Relaxed structures from a DFT study of Rh(C2H4)Cp adsorbed on Al/Rh-terminated RhAl(110)

They can include metastable forms and reference structures, such as a clean host or a free molecule. Learned potentials proposed many of the starting structures, and made any amorphous part.

A slab (Al32C7H9Rh33), relaxed in rev-vdW-DF2 with the first 32 atoms held:
81
Lattice="10.3569 0 0 -3.4523 9.7646 0 0 0 25" pbc="T T F"
Rh 0.863 1.221 6
Al 3.452 1.221 6
Rh 6.042 1.221 6
Al 8.631 1.221 6
Al 0 3.662 6
Rh 2.589 3.662 6
Al 5.178 3.662 6
Rh 7.768 3.662 6
Rh -0.863 6.103 6
Al 1.726 6.103 6
Rh 4.315 6.103 6
Al 6.905 6.103 6
Al -1.726 8.544 6
Rh 0.863 8.544 6
Al 3.452 8.544 6
Rh 6.042 8.544 6
Al 0 0 8.114
Rh 2.589 0 8.114
Al 5.178 0 8.114
Rh 7.768 0 8.114
Rh -0.863 2.441 8.114
Al 1.726 2.441 8.114
Rh 4.315 2.441 8.114
Al 6.905 2.441 8.114
Al -1.726 4.882 8.114
Rh 0.863 4.882 8.114
Al 3.452 4.882 8.114
Rh 6.042 4.882 8.114
Rh -2.589 7.324 8.114
Al 0 7.324 8.114
Rh 2.589 7.324 8.114
Al 5.179 7.324 8.114
Rh 0.892 1.195 10.188
Rh 6.028 1.226 10.179
Al 8.612 1.224 10.226
Al -0.006 3.667 10.234
Rh 2.587 3.664 10.174
Al 5.178 3.658 10.243
Rh 7.759 3.677 10.188
Rh -0.876 6.117 10.218
Rh 4.329 6.097 10.174
Rh 6.066 8.519 10.202
Rh 0.84 8.567 10.218
Al 3.456 8.551 10.225
Al 3.455 1.216 10.274
Al 1.732 6.096 10.253
Al 6.914 6.1 10.287
Al -1.728 8.523 10.304
Rh 9.488 2.428 12.205
Rh 2.644 7.347 12.227
Rh 4.31 9.754 12.232
Al 10.289 0.04 12.304
Al 1.743 2.434 12.316
Rh 4.316 2.442 12.261
Rh 0.895 4.83 12.263
Rh 6.015 4.865 12.269
Al 5.201 0.022 12.444
Al 6.904 2.415 12.435
Al 3.461 4.889 12.392
Rh -2.556 7.308 12.43
Al 0.127 7.346 12.367
Al 5.191 7.325 12.404
Rh -0.899 9.719 12.437
Al 8.59 4.831 12.457
Rh -0.626 6.13 14.247
C -2.262 9.493 14.29
H 0.602 0.64 14.467
C 7.461 8.172 14.53
H 1.404 4.145 14.621
C -0.896 9.426 14.738
H 6.397 8.148 14.78
H 3.122 0.537 15.053
C 0.503 4.462 15.154
H -0.223 3.663 15.326
C -1.961 7.424 15.363
C -0.734 8.143 15.424
C 0.556 5.593 15.978
H 1.471 6.191 16.004
H -2.299 6.657 16.066
H 0.051 8.005 16.161
H -0.09 5.678 16.857

A slab (Al32C7H9Rh33), relaxed in rev-vdW-DF2 with the first 32 atoms held:
81
Lattice="10.3569 0 0 -3.4523 9.7646 0 0 0 25" pbc="T T F"
Rh 0.863 1.221 6
Al 3.452 1.221 6
Rh 6.042 1.221 6
Al 8.631 1.221 6
Al 0 3.662 6
Rh 2.589 3.662 6
Al 5.178 3.662 6
Rh 7.768 3.662 6
Rh -0.863 6.103 6
Al 1.726 6.103 6
Rh 4.315 6.103 6
Al 6.905 6.103 6
Al -1.726 8.544 6
Rh 0.863 8.544 6
Al 3.452 8.544 6
Rh 6.042 8.544 6
Al 0 0 8.114
Rh 2.589 0 8.114
Al 5.178 0 8.114
Rh 7.768 0 8.114
Rh -0.863 2.441 8.114
Al 1.726 2.441 8.114
Rh 4.315 2.441 8.114
Al 6.905 2.441 8.114
Al -1.726 4.882 8.114
Rh 0.863 4.882 8.114
Al 3.452 4.882 8.114
Rh 6.042 4.882 8.114
Rh -2.589 7.324 8.114
Al 0 7.324 8.114
Rh 2.589 7.324 8.114
Al 5.179 7.324 8.114
Rh 0.882 1.21 10.181
Rh 6.037 1.224 10.171
Al 8.618 1.223 10.236
Rh 2.571 3.673 10.194
Al 5.181 3.658 10.233
Rh 7.767 3.673 10.198
Rh -0.861 6.1 10.228
Rh 4.319 6.101 10.174
Rh 6.053 8.528 10.191
Rh 0.85 8.559 10.194
Al 3.452 8.55 10.225
Al 3.46 1.223 10.252
Al -0.004 3.668 10.273
Al 1.721 6.095 10.275
Al 6.909 6.106 10.275
Al -1.727 8.539 10.284
Rh 4.312 2.449 12.235
Rh 9.477 2.41 12.242
Rh 2.633 7.355 12.231
Rh 4.285 9.756 12.237
Al 10.27 0.021 12.346
Al 1.733 2.419 12.343
Rh 6.001 4.878 12.253
Al 5.172 0.029 12.443
Al 6.886 2.414 12.435
Rh 0.87 4.847 12.404
Al 8.566 4.847 12.43
Al 3.45 4.888 12.363
Al 5.178 7.335 12.42
Rh -2.587 7.403 12.387
Al 0.094 7.379 12.357
Rh -0.9 9.744 12.375
Rh -0.717 6.156 14.223
C -2.596 8.432 14.404
C 1.54 4.326 14.485
C -1.31 9.181 14.5
H 2.636 4.427 14.574
H 6.834 9.009 14.577
H 1.267 3.275 14.669
H 2.103 0.465 14.831
C -2.445 7.221 15.223
C 0.8 5.255 15.337
C -0.445 8.333 15.324
H 7.067 6.589 15.496
H 0.567 8.616 15.618
H 1.415 6.053 15.777
C -1.204 7.305 15.945
H 0.156 4.764 16.087
H -0.926 6.748 16.838

A slab (Al32C7H9Rh33), relaxed in rev-vdW-DF2 with the first 32 atoms held:
81
Lattice="10.3569 0 0 -3.4523 9.7646 0 0 0 25" pbc="T T F"
Rh 0.863 1.221 6
Al 3.452 1.221 6
Rh 6.042 1.221 6
Al 8.631 1.221 6
Al 0 3.662 6
Rh 2.589 3.662 6
Al 5.178 3.662 6
Rh 7.768 3.662 6
Rh -0.863 6.103 6
Al 1.726 6.103 6
Rh 4.315 6.103 6
Al 6.905 6.103 6
Al -1.726 8.544 6
Rh 0.863 8.544 6
Al 3.452 8.544 6
Rh 6.042 8.544 6
Al 0 0 8.114
Rh 2.589 0 8.114
Al 5.178 0 8.114
Rh 7.768 0 8.114
Rh -0.863 2.441 8.114
Al 1.726 2.441 8.114
Rh 4.315 2.441 8.114
Al 6.905 2.441 8.114
Al -1.726 4.882 8.114
Rh 0.863 4.882 8.114
Al 3.452 4.882 8.114
Rh 6.042 4.882 8.114
Rh -2.589 7.324 8.114
Al 0 7.324 8.114
Rh 2.589 7.324 8.114
Al 5.179 7.324 8.114
Rh 0.85 1.23 10.178
Al 3.439 1.224 10.233
Rh 6.065 1.202 10.185
Al -0.001 3.66 10.24
Rh 2.585 3.669 10.194
Al 5.174 3.661 10.244
Rh 7.764 3.662 10.179
Rh -0.853 6.1 10.172
Rh 4.295 6.115 10.216
Al 6.907 6.096 10.249
Rh 0.885 8.525 10.199
Al -1.725 8.552 10.222
Rh 6.027 8.559 10.199
Al 8.634 1.222 10.271
Al 1.739 6.111 10.29
Al 3.457 8.534 10.296
Rh 4.321 2.404 12.232
Rh -2.536 7.348 12.227
Rh -0.885 9.755 12.231
Al 5.105 0.014 12.328
Rh -0.862 2.452 12.265
Rh 6.054 4.84 12.258
Rh 0.834 4.873 12.261
Al 0.013 0.024 12.443
Al 1.722 2.411 12.434
Al 6.91 2.432 12.363
Al 3.398 4.812 12.431
Al -1.729 4.888 12.38
Al 0.009 7.324 12.392
Al 5.305 7.332 12.368
Rh 2.634 7.393 12.427
Rh 4.328 9.73 12.386
Rh 4.368 6.093 14.22
C 2.467 8.552 14.403
H 1.463 8.99 14.539
C 3.63 9.462 14.572
H 6.942 0.777 14.681
H 6.855 4.859 14.763
C 2.759 7.353 15.19
H 4.786 3.571 15.255
C 6.078 5.295 15.395
C 4.549 8.802 15.437
H 1.976 6.663 15.507
C 4.93 4.563 15.688
H 5.49 9.232 15.781
C 4.01 7.566 15.87
H 6.409 6.126 16.022
H 4.324 4.782 16.572
H 4.366 7.02 16.742

A slab (Al32C7H9Rh33), relaxed in rev-vdW-DF2 with the first 32 atoms held:
81
Lattice="10.3569 0 0 -3.4523 9.7646 0 0 0 25" pbc="T T F"
Rh 0.863 1.221 6
Al 3.452 1.221 6
Rh 6.042 1.221 6
Al 8.631 1.221 6
Al 0 3.662 6
Rh 2.589 3.662 6
Al 5.178 3.662 6
Rh 7.768 3.662 6
Rh -0.863 6.103 6
Al 1.726 6.103 6
Rh 4.315 6.103 6
Al 6.905 6.103 6
Al -1.726 8.544 6
Rh 0.863 8.544 6
Al 3.452 8.544 6
Rh 6.042 8.544 6
Al 0 0 8.114
Rh 2.589 0 8.114
Al 5.178 0 8.114
Rh 7.768 0 8.114
Rh -0.863 2.441 8.114
Al 1.726 2.441 8.114
Rh 4.315 2.441 8.114
Al 6.905 2.441 8.114
Al -1.726 4.882 8.114
Rh 0.863 4.882 8.114
Al 3.452 4.882 8.114
Rh 6.042 4.882 8.114
Rh -2.589 7.324 8.114
Al 0 7.324 8.114
Rh 2.589 7.324 8.114
Al 5.179 7.324 8.114
Rh 0.84 1.239 10.185
Al 3.466 1.217 10.233
Rh 6.055 1.212 10.178
Rh 7.782 3.647 10.199
Rh 2.567 3.681 10.199
Al 5.178 3.654 10.222
Rh -0.842 6.091 10.216
Rh 4.305 6.106 10.172
Al 6.902 6.11 10.249
Al -1.722 8.545 10.244
Rh 0.867 8.536 10.194
Al 3.453 8.546 10.24
Rh 6.045 8.544 10.179
Al 8.627 1.22 10.271
Al -0.005 3.671 10.296
Al 1.713 6.095 10.289
Rh 2.584 0.037 12.232
Rh 4.338 2.451 12.231
Rh 5.988 4.858 12.227
Al 1.799 2.427 12.329
Rh 2.618 7.332 12.26
Rh -2.601 7.365 12.258
Rh 4.314 9.753 12.265
Al 5.182 0.03 12.433
Al 10.352 0.009 12.364
Al 6.892 2.417 12.444
Rh -0.876 2.476 12.386
Rh 0.818 4.813 12.427
Al 3.444 4.882 12.392
Al 8.504 4.874 12.368
Al 5.181 7.318 12.38
Al 0.053 7.393 12.432
Rh -0.917 6.11 14.221
C 0.986 3.653 14.4
H 1.988 3.209 14.536
C -0.182 2.751 14.575
H -0.049 1.67 14.683
H 6.946 7.325 14.772
C 0.704 4.856 15.185
H -1.352 8.639 15.238
C -1.093 3.416 15.444
C 7.732 6.903 15.402
H 1.491 5.544 15.495
C -1.483 7.648 15.68
H 8.323 2.992 15.793
C -0.544 4.65 15.873
H 7.414 6.074 16.039
H -0.866 7.441 16.559
H -0.889 5.198 16.749

A slab (Al32C7H9Rh33), relaxed in rev-vdW-DF2 with the first 32 atoms held:
81
Lattice="10.3569 0 0 -3.4523 9.7646 0 0 0 25" pbc="T T F"
Rh 0.863 1.221 6
Al 3.452 1.221 6
Rh 6.042 1.221 6
Al 8.631 1.221 6
Al 0 3.662 6
Rh 2.589 3.662 6
Al 5.178 3.662 6
Rh 7.768 3.662 6
Rh -0.863 6.103 6
Al 1.726 6.103 6
Rh 4.315 6.103 6
Al 6.905 6.103 6
Al -1.726 8.544 6
Rh 0.863 8.544 6
Al 3.452 8.544 6
Rh 6.042 8.544 6
Al 0 0 8.114
Rh 2.589 0 8.114
Al 5.178 0 8.114
Rh 7.768 0 8.114
Rh -0.863 2.441 8.114
Al 1.726 2.441 8.114
Rh 4.315 2.441 8.114
Al 6.905 2.441 8.114
Al -1.726 4.882 8.114
Rh 0.863 4.882 8.114
Al 3.452 4.882 8.114
Rh 6.042 4.882 8.114
Rh -2.589 7.324 8.114
Al 0 7.324 8.114
Rh 2.589 7.324 8.114
Al 5.179 7.324 8.114
Rh 0.863 1.215 10.19
Al 3.456 1.218 10.237
Rh 6.052 1.215 10.199
Al -0.008 3.664 10.235
Rh 2.59 3.657 10.171
Rh 7.742 3.673 10.19
Rh -0.869 6.108 10.195
Al 1.721 6.102 10.231
Rh 4.332 6.114 10.209
Rh 0.861 8.547 10.183
Rh 6.043 8.54 10.186
Al 8.626 1.219 10.256
Al 5.179 3.659 10.254
Al 6.912 6.104 10.287
Al -1.729 8.537 10.255
Al 3.458 8.553 10.261
Rh 2.616 0.002 12.244
Rh 4.311 2.425 12.248
Rh -0.862 2.467 12.234
Rh 0.868 4.878 12.245
Rh 2.55 7.312 12.225
Rh 7.766 0.011 12.294
Al 3.442 4.851 12.334
Rh 6.049 4.856 12.345
Rh -2.56 7.326 12.294
Al 0.02 0.038 12.381
Al 5.191 0.001 12.425
Al 6.912 2.439 12.443
Al 1.729 2.454 12.392
Al -1.714 4.886 12.422
Al -0.006 7.312 12.444
Al 5.19 7.319 12.459
H 3.845 6.801 14.154
C 5.522 5.415 14.396
Rh 6.125 8.569 14.377
C 4.875 6.769 14.62
H 4.918 4.607 14.844
H 6.526 5.39 14.842
H 1.37 0.907 14.889
C 0.637 0.273 15.381
H 9.167 1.577 15.456
C 9.648 0.637 15.712
H 4.628 6.953 15.677
H -1.616 8.189 15.842
C -2.554 8.732 15.915
C 5.611 9.315 16.423
C 6.616 8.287 16.55
H 4.603 9.283 16.828
H 6.488 7.327 17.046
